Relaxed structures from a DFT study of CH3C(C)C(CH3)O adsorbed on Ru(0001)

They can include metastable forms and reference structures, such as a clean host or a free molecule. Learned potentials proposed many of the starting structures, and made any amorphous part.

A slab (C5H6ORu64), relaxed in rev-vdW-DF2 with the first 32 atoms held:
76
Lattice="10.8425 0 0 -5.4212 9.3898 0 0 0 25" pbc="T T F"
Ru 0 1.565 6
Ru 2.711 1.565 6
Ru 5.421 1.565 6
Ru 8.132 1.565 6
Ru -1.355 3.912 6
Ru 1.355 3.912 6
Ru 4.066 3.912 6
Ru 6.777 3.912 6
Ru -2.711 6.26 6
Ru 0 6.26 6
Ru 2.711 6.26 6
Ru 5.421 6.26 6
Ru -4.066 8.607 6
Ru -1.355 8.607 6
Ru 1.355 8.607 6
Ru 4.066 8.607 6
Ru 1.355 0.783 8.138
Ru 4.066 0.783 8.138
Ru 6.777 0.783 8.138
Ru 9.487 0.783 8.138
Ru 0 3.13 8.138
Ru 2.711 3.13 8.138
Ru 5.421 3.13 8.138
Ru 8.132 3.13 8.138
Ru -1.355 5.477 8.138
Ru 1.355 5.477 8.138
Ru 4.066 5.477 8.138
Ru 6.777 5.477 8.138
Ru -2.711 7.825 8.138
Ru 0 7.825 8.138
Ru 2.711 7.825 8.138
Ru 5.421 7.825 8.138
Ru 1.361 3.904 10.242
Ru 0.007 1.573 10.275
Ru 2.706 1.561 10.271
Ru 5.425 1.566 10.27
Ru 8.139 1.566 10.268
Ru -1.336 3.901 10.274
Ru 4.068 3.909 10.271
Ru 6.786 3.911 10.265
Ru -2.715 6.259 10.277
Ru 0 6.261 10.272
Ru 2.718 6.256 10.278
Ru 5.431 6.261 10.272
Ru -4.062 8.591 10.274
Ru -1.346 8.602 10.266
Ru 1.361 8.603 10.27
Ru 4.073 8.603 10.268
Ru 1.35 0.731 12.329
Ru 4.055 0.787 12.332
Ru 6.781 0.789 12.329
Ru 9.495 0.796 12.339
Ru 5.419 3.109 12.327
Ru 8.161 3.132 12.338
Ru -1.396 5.499 12.327
Ru 6.79 5.465 12.326
Ru -2.699 7.827 12.331
Ru -0.011 7.844 12.331
Ru 5.427 7.837 12.327
Ru 2.711 7.865 12.324
Ru -0.054 3.095 12.421
Ru 2.793 3.074 12.385
Ru 4.069 5.479 12.383
Ru 1.343 5.566 12.374
C 1.416 3.89 13.565
O 3.808 5.413 14.444
C 1.44 4.918 14.581
H -0.685 4.765 14.918
C 2.697 5.453 15.071
C 0.213 5.114 15.452
H 0.06 6.169 15.719
H 0.286 4.524 16.384
C 2.748 6.119 16.417
H 2.182 7.065 16.381
H 3.789 6.341 16.674
H 2.286 5.496 17.196

A slab (C5H6ORu64), relaxed in rev-vdW-DF2 with the first 32 atoms held:
76
Lattice="10.8425 0 0 -5.4212 9.3898 0 0 0 25" pbc="T T F"
Ru 0 1.565 6
Ru 2.711 1.565 6
Ru 5.421 1.565 6
Ru 8.132 1.565 6
Ru -1.355 3.912 6
Ru 1.355 3.912 6
Ru 4.066 3.912 6
Ru 6.777 3.912 6
Ru -2.711 6.26 6
Ru 0 6.26 6
Ru 2.711 6.26 6
Ru 5.421 6.26 6
Ru -4.066 8.607 6
Ru -1.355 8.607 6
Ru 1.355 8.607 6
Ru 4.066 8.607 6
Ru 1.355 0.783 8.138
Ru 4.066 0.783 8.138
Ru 6.777 0.783 8.138
Ru 9.487 0.783 8.138
Ru 0 3.13 8.138
Ru 2.711 3.13 8.138
Ru 5.421 3.13 8.138
Ru 8.132 3.13 8.138
Ru -1.355 5.477 8.138
Ru 1.355 5.477 8.138
Ru 4.066 5.477 8.138
Ru 6.777 5.477 8.138
Ru -2.711 7.825 8.138
Ru 0 7.825 8.138
Ru 2.711 7.825 8.138
Ru 5.421 7.825 8.138
Ru 0.001 1.564 10.271
Ru 2.718 1.56 10.268
Ru 5.429 1.563 10.262
Ru 8.146 1.567 10.275
Ru -1.343 3.907 10.258
Ru 1.359 3.911 10.271
Ru 4.081 3.903 10.282
Ru 6.794 3.909 10.267
Ru -2.7 6.249 10.273
Ru 0.003 6.252 10.279
Ru 2.722 6.259 10.266
Ru 5.425 6.261 10.269
Ru -4.058 8.602 10.268
Ru -1.35 8.605 10.268
Ru 1.36 8.608 10.276
Ru 4.072 8.598 10.267
Ru 6.781 0.747 12.324
Ru 9.493 0.724 12.329
Ru 1.347 0.793 12.335
Ru 4.064 0.778 12.328
Ru 2.69 3.13 12.333
Ru 5.415 3.151 12.336
Ru 1.392 5.498 12.331
Ru 4.069 5.472 12.327
Ru 6.733 5.522 12.32
Ru -2.703 7.817 12.335
Ru -0.003 7.815 12.335
Ru 2.711 7.828 12.328
Ru 5.434 7.834 12.33
Ru 0.089 3.089 12.389
Ru 8.056 3.091 12.445
Ru -1.35 5.565 12.388
C -1.294 3.9 13.579
O 7.294 2.994 14.362
C -1.555 4.02 14.977
C 8.03 3.519 15.319
H 0.337 4.925 15.415
C -0.557 4.579 15.952
H -0.968 5.435 16.511
C 7.422 3.515 16.682
H -0.238 3.819 16.683
H 6.523 4.153 16.687
H 7.099 2.497 16.947
H 8.121 3.882 17.442

A slab (C5H6ORu64), relaxed in rev-vdW-DF2 with the first 32 atoms held:
76
Lattice="10.8425 0 0 -5.4212 9.3898 0 0 0 25" pbc="T T F"
Ru 0 1.565 6
Ru 2.711 1.565 6
Ru 5.421 1.565 6
Ru 8.132 1.565 6
Ru -1.355 3.912 6
Ru 1.355 3.912 6
Ru 4.066 3.912 6
Ru 6.777 3.912 6
Ru -2.711 6.26 6
Ru 0 6.26 6
Ru 2.711 6.26 6
Ru 5.421 6.26 6
Ru -4.066 8.607 6
Ru -1.355 8.607 6
Ru 1.355 8.607 6
Ru 4.066 8.607 6
Ru 1.355 0.783 8.138
Ru 4.066 0.783 8.138
Ru 6.777 0.783 8.138
Ru 9.487 0.783 8.138
Ru 0 3.13 8.138
Ru 2.711 3.13 8.138
Ru 5.421 3.13 8.138
Ru 8.132 3.13 8.138
Ru -1.355 5.477 8.138
Ru 1.355 5.477 8.138
Ru 4.066 5.477 8.138
Ru 6.777 5.477 8.138
Ru -2.711 7.825 8.138
Ru 0 7.825 8.138
Ru 2.711 7.825 8.138
Ru 5.421 7.825 8.138
Ru 2.716 1.553 10.246
Ru 0.019 1.555 10.259
Ru 5.423 1.564 10.262
Ru 8.144 1.562 10.264
Ru -1.355 3.915 10.273
Ru 1.362 3.915 10.282
Ru 4.07 3.91 10.28
Ru 6.788 3.911 10.271
Ru -2.703 6.249 10.274
Ru 0.01 6.251 10.266
Ru 2.716 6.254 10.265
Ru 5.425 6.261 10.272
Ru -4.053 8.619 10.302
Ru -1.354 8.604 10.268
Ru 1.36 8.603 10.263
Ru 4.076 8.608 10.27
Ru 9.468 0.749 12.316
Ru 6.757 0.783 12.328
Ru -0.026 3.144 12.348
Ru 8.105 3.127 12.319
Ru 5.468 3.153 12.323
Ru -1.347 5.481 12.323
Ru 1.361 5.514 12.329
Ru 4.076 5.491 12.329
Ru 6.777 5.475 12.331
Ru -2.712 7.778 12.332
Ru -0.001 7.819 12.335
Ru 2.708 7.817 12.323
Ru 5.419 7.815 12.338
Ru 4.196 0.716 12.388
Ru 2.726 3.203 12.396
Ru 1.263 0.757 12.487
C 2.831 1.454 13.552
O 0.351 2.06 14.16
C 2.642 2.46 14.565
C 1.279 2.813 14.747
H 4.708 2.639 15.119
C 3.719 2.907 15.518
H -0.228 4.127 15.512
C 0.804 3.829 15.735
H 3.698 3.995 15.678
H 1.449 4.718 15.743
H 3.6 2.41 16.497
H 0.832 3.382 16.745

A slab (C5H6ORu64), relaxed in rev-vdW-DF2 with the first 32 atoms held:
76
Lattice="10.8425 0 0 -5.4212 9.3898 0 0 0 25" pbc="T T F"
Ru 0 1.565 6
Ru 2.711 1.565 6
Ru 5.421 1.565 6
Ru 8.132 1.565 6
Ru -1.355 3.912 6
Ru 1.355 3.912 6
Ru 4.066 3.912 6
Ru 6.777 3.912 6
Ru -2.711 6.26 6
Ru 0 6.26 6
Ru 2.711 6.26 6
Ru 5.421 6.26 6
Ru -4.066 8.607 6
Ru -1.355 8.607 6
Ru 1.355 8.607 6
Ru 4.066 8.607 6
Ru 1.355 0.783 8.138
Ru 4.066 0.783 8.138
Ru 6.777 0.783 8.138
Ru 9.487 0.783 8.138
Ru 0 3.13 8.138
Ru 2.711 3.13 8.138
Ru 5.421 3.13 8.138
Ru 8.132 3.13 8.138
Ru -1.355 5.477 8.138
Ru 1.355 5.477 8.138
Ru 4.066 5.477 8.138
Ru 6.777 5.477 8.138
Ru -2.711 7.825 8.138
Ru 0 7.825 8.138
Ru 2.711 7.825 8.138
Ru 5.421 7.825 8.138
Ru -1.35 8.595 10.246
Ru 0 1.567 10.273
Ru 2.717 1.568 10.282
Ru 5.425 1.563 10.28
Ru 8.144 1.564 10.271
Ru -1.348 3.901 10.274
Ru 1.365 3.904 10.266
Ru 4.071 3.906 10.265
Ru 6.78 3.913 10.272
Ru -2.698 6.272 10.302
Ru 0.001 6.257 10.268
Ru 2.715 6.255 10.263
Ru 5.432 6.26 10.27
Ru -4.047 8.598 10.259
Ru 1.357 8.607 10.262
Ru 4.078 8.604 10.264
Ru 1.329 0.797 12.348
Ru 6.824 0.806 12.323
Ru 9.46 0.779 12.319
Ru 0.008 3.133 12.324
Ru 5.431 3.144 12.329
Ru 8.132 3.127 12.331
Ru 2.716 3.166 12.329
Ru -1.356 5.43 12.332
Ru 1.354 5.471 12.335
Ru 4.063 5.47 12.323
Ru 6.775 5.468 12.338
Ru 2.691 7.825 12.328
Ru 5.402 7.792 12.316
Ru 4.081 0.856 12.396
Ru 0.13 7.758 12.388
Ru -2.803 7.799 12.487
C -1.235 8.496 13.552
O -3.715 9.102 14.16
C 3.997 0.111 14.566
C 2.634 0.463 14.749
H 6.062 0.276 15.128
C 5.074 0.559 15.519
H 1.131 1.784 15.51
C 2.159 1.478 15.738
H 5.064 1.649 15.664
H 2.811 2.362 15.754
H 4.944 0.078 16.504
H 2.177 1.027 16.746

A slab (C5H6ORu64), relaxed in rev-vdW-DF2 with the first 32 atoms held:
76
Lattice="10.8425 0 0 -5.4212 9.3898 0 0 0 25" pbc="T T F"
Ru 0 1.565 6
Ru 2.711 1.565 6
Ru 5.421 1.565 6
Ru 8.132 1.565 6
Ru -1.355 3.912 6
Ru 1.355 3.912 6
Ru 4.066 3.912 6
Ru 6.777 3.912 6
Ru -2.711 6.26 6
Ru 0 6.26 6
Ru 2.711 6.26 6
Ru 5.421 6.26 6
Ru -4.066 8.607 6
Ru -1.355 8.607 6
Ru 1.355 8.607 6
Ru 4.066 8.607 6
Ru 1.355 0.783 8.138
Ru 4.066 0.783 8.138
Ru 6.777 0.783 8.138
Ru 9.487 0.783 8.138
Ru 0 3.13 8.138
Ru 2.711 3.13 8.138
Ru 5.421 3.13 8.138
Ru 8.132 3.13 8.138
Ru -1.355 5.477 8.138
Ru 1.355 5.477 8.138
Ru 4.066 5.477 8.138
Ru 6.777 5.477 8.138
Ru -2.711 7.825 8.138
Ru 0 7.825 8.138
Ru 2.711 7.825 8.138
Ru 5.421 7.825 8.138
Ru -1.347 3.899 10.247
Ru -0.009 1.576 10.308
Ru 2.71 1.567 10.27
Ru 5.428 1.559 10.263
Ru 8.137 1.562 10.265
Ru 1.348 3.906 10.26
Ru 4.069 3.91 10.262
Ru 6.787 3.906 10.26
Ru -2.706 6.256 10.281
Ru 0.003 6.265 10.281
Ru 2.721 6.263 10.273
Ru 5.422 6.259 10.271
Ru -4.056 8.606 10.274
Ru -1.351 8.6 10.264
Ru 1.359 8.601 10.265
Ru 4.072 8.597 10.275
Ru 9.488 0.735 12.336
Ru 1.36 0.77 12.337
Ru 4.072 0.775 12.324
Ru 6.772 0.778 12.338
Ru 2.734 3.105 12.313
Ru 5.444 3.127 12.33
Ru 1.388 5.492 12.348
Ru 4.094 5.474 12.319
Ru 6.737 5.498 12.325
Ru -2.716 7.837 12.332
Ru 2.71 7.823 12.324
Ru 5.428 7.826 12.332
Ru 0.003 7.863 12.329
Ru 8.005 3.059 12.392
Ru -1.364 5.551 12.397
Ru 0.094 3.109 12.481
C -1.471 3.801 13.551
O 1.011 4.404 14.162
C -1.28 4.806 14.566
C 0.083 5.154 14.751
H 7.495 4.981 15.121
C -2.358 5.255 15.517
H 1.587 6.473 15.514
C 0.557 6.17 15.741
H -2.341 6.345 15.668
H -0.092 7.056 15.753
H -2.237 4.767 16.5
H 0.537 5.721 16.75
